Relaxed structures: amorphous Fe75B10Co10C5

A learned potential made each cell by melting and quenching, and DFT then relaxed it at 0 K.

A cell of the glass, with its volume free (10 B, 5 C, 10 Co and 75 Fe atoms), relaxed in r2SCAN:
100
Lattice="10.2967 0 0 0 10.2967 0 0 0 10.2967" pbc="T T T"
Fe 3.211 4.814 0.024
B 5.405 3.849 0.132
Fe 5.453 5.84 0.145
Fe 4.086 2.316 0.254
Fe 5.678 8.209 0.278
Fe 8.327 1.16 0.367
Fe 3.409 7.308 0.491
Fe 0.254 2.729 0.642
Fe 1.975 0.701 0.706
Fe 1.239 6.524 0.788
B 1.327 4.496 1.009
Fe 9.521 7.79 1.036
Co 7.738 9.172 0.973
Fe 9.471 5.2 1.144
C 6.45 0.215 1.444
Fe 7.027 4.515 1.372
Fe 4.284 0.095 1.522
Fe 6.12 2.126 1.49
Fe 10.058 10.066 1.621
Fe 2.369 2.93 1.889
B 4.242 8.429 1.967
Fe 2.092 8.614 2.044
Fe 8.642 2.901 2.063
Fe 4.668 4.193 2.13
Fe 7.462 6.847 2.29
B 4.214 2.102 2.405
Co 4.983 6.617 2.393
Fe 2.618 5.556 2.598
Fe 6.031 9.115 2.753
Fe 7.728 0.829 2.894
Fe 0.335 1.612 2.891
Fe 0.478 4.14 2.929
Co 2.68 0.882 3.249
Fe 10.191 6.82 3.204
Fe 8.547 8.63 3.445
Fe 8.414 4.847 3.461
Fe 6.591 3.062 3.741
Fe 5.168 0.943 3.858
C 1.211 5.571 3.972
Fe 3.796 8.917 3.969
Fe 6.168 5.41 4.098
Fe 1.125 9.366 4.059
Fe 3.737 3.223 4.207
B 7.04 9.874 4.443
Fe 9.307 0.245 4.601
C 1.128 0.864 4.58
Co 4.071 6.248 4.561
Fe 9.152 2.789 4.684
Fe 6.213 7.813 4.689
Fe 1.906 7.179 4.761
Fe 1.381 2.688 4.901
Fe 8.266 6.637 5.116
Fe 10.105 5.07 5.216
Fe 2.268 4.824 5.417
Fe 7.357 1.385 5.488
Fe 2.956 0.6 5.65
Fe 10.076 8.193 5.553
Fe 5.399 10.027 5.841
Fe 7.434 4.243 5.863
Fe 5.057 2.334 5.96
Fe 4.294 7.842 6.253
Fe 7.847 9.11 6.284
Fe 4.799 4.866 6.406
Fe 0.295 0.824 6.528
B 2.873 6.46 6.641
Fe 2.037 8.657 6.668
Co 2.818 2.721 6.773
Fe 0.698 6.34 6.979
Fe 6.801 6.743 7.029
Fe 0.396 3.54 7.194
B 8.942 7.4 7.178
B 3.787 9.663 7.195
B 6.365 3.14 7.316
Co 8.412 2.695 7.396
Co 8.894 5.317 7.542
Fe 6.337 1.042 7.613
Fe 2.592 4.808 7.843
Fe 10.21 9.029 7.844
Fe 1.979 0.334 8.119
Fe 5.638 8.928 8.062
Fe 8.462 0.408 8.157
Co 4.169 1.105 8.165
Fe 4.459 6.549 8.364
Fe 4.541 3.561 8.472
Fe 6.692 4.808 8.485
Fe 2.117 7.008 8.753
Fe 7.852 8.414 8.849
C 6.282 7.033 8.973
Fe 9.945 6.993 9.124
Fe 2.05 2.736 9.211
Fe 0.671 4.851 9.308
Fe 3.519 9.129 9.258
Co 0.105 0.931 9.392
Fe 6.682 2.553 9.405
Fe 8.832 3.705 9.52
Co 5.858 0.274 9.893
B 9.337 9.516 9.879
C 3.772 0.575 9.953
Fe 7.816 6.312 10.032
Fe 1.157 8.885 10.05

A cell of the glass, with its volume free (10 B, 5 C, 10 Co and 75 Fe atoms), relaxed in r2SCAN:
100
Lattice="10.2859 0 0 0 10.2859 0 0 0 10.2859" pbc="T T T"
Fe 7.995 0.472 0.047
Fe 0.264 3.378 0.003
B 9.254 7.34 0.098
Fe 2.281 1.72 0.657
C 2.141 3.713 0.663
Fe 5.537 7.837 0.674
Fe 5.717 0.203 0.773
Co 5.181 2.735 0.76
Fe 1.459 5.585 0.808
Fe 7.975 2.68 0.993
B 2.346 7.701 1.127
Fe 9.078 5.188 1.216
Fe 9.354 9.207 1.285
C 7.334 9.322 1.332
Fe 1.459 9.574 1.268
Co 3.698 4.607 1.377
Fe 6.563 5.06 1.465
Fe 7.795 7.324 1.509
B 4.059 1.217 1.609
Fe 10.169 1.335 1.94
C 9.769 3.424 1.862
Fe 3.843 9.413 1.86
Fe 3.98 6.801 2.115
Fe 0.174 7.224 2.06
Fe 1.455 3.322 2.377
Fe 7.642 0.668 2.582
B 6.126 6.737 2.629
Fe 6.167 8.791 2.828
Fe 3.892 2.888 2.909
Fe 6.309 3.131 2.972
Fe 2.411 0.811 3.179
Fe 2.235 8.115 3.194
Fe 5.323 0.894 3.271
Fe 8.568 3.003 3.332
Fe 10.221 4.818 3.406
Fe 8.085 6.042 3.439
Fe 5.065 5.166 3.48
Fe 0.4 9.616 3.642
Fe 2.38 5.478 3.651
Co 8.574 8.529 3.66
Co 0.439 2.12 4.221
Co 4.3 9.115 4.155
Fe 0.316 7.091 4.49
Fe 8.917 0.66 4.553
Fe 2.462 3.115 4.741
Fe 6.189 7.205 4.729
Fe 3.882 6.987 5.003
Fe 7.002 1.918 5.08
Fe 6.726 9.702 5.099
Fe 3.9 0.928 5.196
Fe 7.185 4.695 5.178
C 5.239 5.434 5.324
B 9.324 5.514 5.27
Fe 5.066 3.326 5.363
Fe 9.205 3.455 5.555
Fe 2.082 8.763 5.571
Fe 0.988 4.771 5.715
B 2.06 6.536 5.743
Fe 8.423 7.318 5.683
Fe 1.513 0.773 5.807
Co 9.76 9.23 6.076
B 0.937 2.718 6.239
Fe 3.53 5.001 6.291
Co 4.83 8.836 6.468
Fe 9.615 1.409 6.673
Fe 5.413 1.335 7.016
Fe 3.113 2.614 6.993
Fe 0.414 6.96 6.953
Fe 5.842 5.911 7.06
Fe 7.456 3.013 7.235
Fe 8.444 5.484 7.272
Co 6.985 8.096 7.27
Fe 7.554 0.199 7.416
Fe 3.256 0.044 7.471
Fe 2.94 7.521 7.553
Fe 10.195 3.737 7.804
Fe 1.113 9.383 7.928
Fe 5.161 3.58 8.085
Fe 1.797 5.378 8.062
B 9.481 10.224 8.119
B 3.963 5.572 8.222
Fe 1.374 1.812 8.33
C 6.787 4.765 8.278
Fe 9.186 8.158 8.352
Fe 5.139 7.441 8.686
Fe 5.528 9.804 8.706
Fe 9.005 1.938 8.881
Co 6.498 1.883 9.206
Fe 9.985 5.774 9.214
Fe 4.037 1.452 9.296
Fe 3.114 3.802 9.322
B 2.172 0.252 9.403
Fe 8.128 4.078 9.422
Fe 7.476 6.339 9.484
Fe 1.045 7.726 9.712
Fe 7.407 8.637 9.724
Fe 5.326 5.213 9.776
Fe 3.429 9.001 9.808
Fe 0.173 0.391 9.916
Co 3.281 6.541 9.935

A cell of the glass, with its volume free (10 B, 5 C, 10 Co and 75 Fe atoms), relaxed in r2SCAN:
100
Lattice="10.2925 0 0 0 10.2925 0 0 0 10.2925" pbc="T T T"
Fe 3.212 3.764 0.017
Fe 5.372 7.498 0.087
Fe 6.064 10.105 0.16
Co 7.477 3.98 0.259
Fe 1.549 6.101 0.405
Fe 3.083 8.248 0.621
Fe 5.566 2.219 0.728
Fe 0.756 8.852 0.74
Fe 3.753 0.623 0.8
B 1.009 3.949 0.766
Fe 9.474 2.695 0.924
Fe 1.724 1.914 1.084
Fe 9.379 7.213 1.089
C 8.473 5.447 1.272
Fe 3.962 5.975 1.394
B 4.803 9.128 1.41
Co 7.893 0.57 1.537
B 7.483 2.493 1.605
Fe 7.14 8.478 1.613
Fe 6.65 6.12 1.651
B 9.189 9.267 1.711
B 3.843 2.456 2.041
Co 5.177 4.103 2.043
Fe 0.041 5.275 2.248
Fe 2.482 4.239 2.274
Fe 1.955 7.129 2.506
Fe 0.088 0.542 2.585
Fe 3.019 9.57 2.742
Fe 7.903 4.179 2.755
Co 4.624 7.716 2.824
Fe 0.313 3.094 2.876
Fe 6.083 1.994 3.118
Fe 5.736 9.921 3.098
Co 2.276 1.826 3.304
Fe 8.593 6.529 3.35
Fe 0.144 8.491 3.38
Fe 8.5 1.888 3.655
Fe 8.239 9.605 3.657
Fe 5.813 5.511 3.813
Co 3.467 5.782 3.877
Fe 6.73 7.797 4.006
Fe 4.145 3.396 4.111
Co 4.21 0.989 4.173
Fe 1.747 4.023 4.563
Fe 0.714 6.264 4.601
Fe 9.398 4.332 4.671
Fe 1.607 10.256 4.678
Fe 2.606 7.987 4.767
Fe 6.803 3.48 4.926
Fe 0.316 1.974 4.956
Fe 6.84 0.822 5.383
Fe 4.93 7.254 5.424
B 0.7 8.519 5.444
Fe 9.062 7.641 5.632
Fe 9.532 10.14 5.621
Fe 7.261 6.013 5.731
Co 2.568 1.871 5.874
C 3.311 3.682 5.88
Fe 4.298 9.801 5.899
C 8.094 4.325 6.102
Fe 4.968 4.803 6.09
Fe 4.954 2.189 6.246
Fe 2.716 5.652 6.206
Fe 6.969 8.709 6.233
Fe 8.679 2.46 6.305
Fe 0.741 3.762 6.704
Fe 0.99 7.076 6.869
Fe 2.05 9.602 6.961
Fe 9.26 5.379 7.241
Fe 3.481 7.677 7.193
C 5.281 8.637 7.263
Fe 0.537 1.287 7.373
B 6.943 2.03 7.408
B 7.884 7.037 7.515
B 8.635 8.626 7.627
Fe 8.319 0.423 7.705
Fe 5.776 0.36 7.762
Fe 3.205 3.679 7.793
Fe 7.046 4.17 7.798
Fe 5.744 6.633 7.797
B 4.947 4.726 8.104
Fe 3.282 1.273 8.174
Fe 0.103 9.369 8.289
Fe 1.286 5.187 8.516
Fe 9.194 3.071 8.567
Fe 5.365 2.712 8.678
Fe 6.792 8.607 8.684
Fe 9.778 7.134 8.929
Fe 1.862 7.866 8.925
Fe 4.136 9.255 8.914
Fe 3.595 6.161 9.127
Fe 1.207 2.76 9.203
C 4.868 0.934 9.448
Co 1.886 0.043 9.595
Fe 7.504 1.639 9.599
Fe 7.567 6.374 9.64
Fe 9.922 0.821 9.915
Fe 5.526 4.947 9.977
Co 8.573 9.174 9.977
Fe 9.696 4.939 10.065

A cell of the glass, with its volume free (10 B, 5 C, 10 Co and 75 Fe atoms), relaxed in r2SCAN:
100
Lattice="10.282 0 0 0 10.282 0 0 0 10.282" pbc="T T T"
Fe 5.02 6.543 0.189
Fe 9.54 3.148 0.252
Fe 0.427 0.913 0.444
Fe 6.76 8.723 0.391
Fe 2.016 3.297 0.526
Fe 8.538 5.296 0.481
Co 0.404 7.156 0.488
B 8.605 7.469 0.672
Fe 2.901 7.741 0.89
Fe 3.278 0 0.961
C 7.754 3.478 1.344
B 3.839 4.393 1.257
Fe 6.019 4.542 1.432
Fe 0.487 4.985 1.518
Fe 4.229 2.261 1.563
Fe 5.994 0.415 1.789
Fe 8.471 1.608 1.806
Fe 8.782 9.312 1.834
Fe 1.189 9.167 1.928
B 1.911 1.314 2.001
Co 4.801 8.522 2.037
Fe 7.059 6.895 2.141
Co 0.385 2.73 2.31
Fe 4.219 6.088 2.434
Fe 9.523 6.867 2.586
Fe 1.753 6.738 2.694
B 6.688 8.91 2.669
Fe 8.373 4.549 2.803
Fe 2.435 4.368 2.865
Fe 6.679 2.734 2.955
Fe 0.011 0.518 3.23
Fe 3.434 0.452 3.192
B 5.271 1.343 3.602
Fe 7.399 0.434 3.72
Fe 4.242 3.194 3.838
Fe 3.194 8.221 3.845
Fe 6.038 4.892 3.947
Fe 1.831 2.204 4.059
Fe 0.039 4.333 4.12
Fe 5.72 7.286 4.074
Co 8.076 8.542 4.115
Fe 9.001 2.255 4.224
Fe 0.217 8.539 4.191
Fe 5.374 9.619 4.48
Co 8.443 6.26 4.62
Fe 3.571 5.834 4.768
Fe 0.988 6.326 4.855
Fe 1.871 10.109 4.967
B 0.395 1.14 5.304
Fe 3.93 1.164 5.414
Fe 6.333 1.926 5.428
Fe 7.99 4.067 5.4
Fe 1.935 4.04 5.595
C 3.697 9.448 5.658
Fe 8.785 0.361 5.827
B 6.857 10.133 5.902
Co 5.779 5.749 6.072
Fe 1.995 8.032 6.132
Fe 6.939 8.041 6.076
Fe 4.242 3.791 6.156
Fe 10.096 2.82 6.294
Fe 4.415 7.683 6.25
Fe 9.443 7.702 6.274
B 8.124 2.355 6.61
Fe 1.927 1.775 6.749
Fe 10.181 5.249 6.739
Fe 7.814 5.892 7.014
Fe 2.34 5.869 7.103
Fe 0.357 9.815 7.08
Fe 5.274 9.77 7.153
Fe 6.403 3.594 7.292
Fe 2.894 9.908 7.51
Fe 4.34 1.924 7.632
Fe 6.881 1.186 7.779
Fe 7.926 9.263 7.867
Fe 4.52 5.567 8.048
C 9.658 8.426 8.025
Fe 2.687 3.814 8.211
Fe 8.713 3.874 8.176
Fe 9.27 1.298 8.263
Co 0.935 7.407 8.357
Fe 6.114 7.549 8.386
Co 3.384 7.57 8.511
B 1.121 0.693 8.568
C 5.762 2.504 8.717
Fe 0.725 2.756 8.676
Fe 8.757 6.915 8.878
C 6.307 9.758 8.944
Fe 6.662 5.174 9.093
Fe 0.457 5.138 9.257
Fe 2.79 1.481 9.411
Fe 1.818 9.253 9.611
Fe 4.593 3.674 9.736
Co 4.535 9.067 9.72
Fe 5.278 0.983 9.821
Co 9.657 9.156 9.819
Fe 7.186 2.874 9.922
Fe 2.707 5.63 10.009
Fe 7.848 0.483 10.053
B 7.108 6.758 10.267
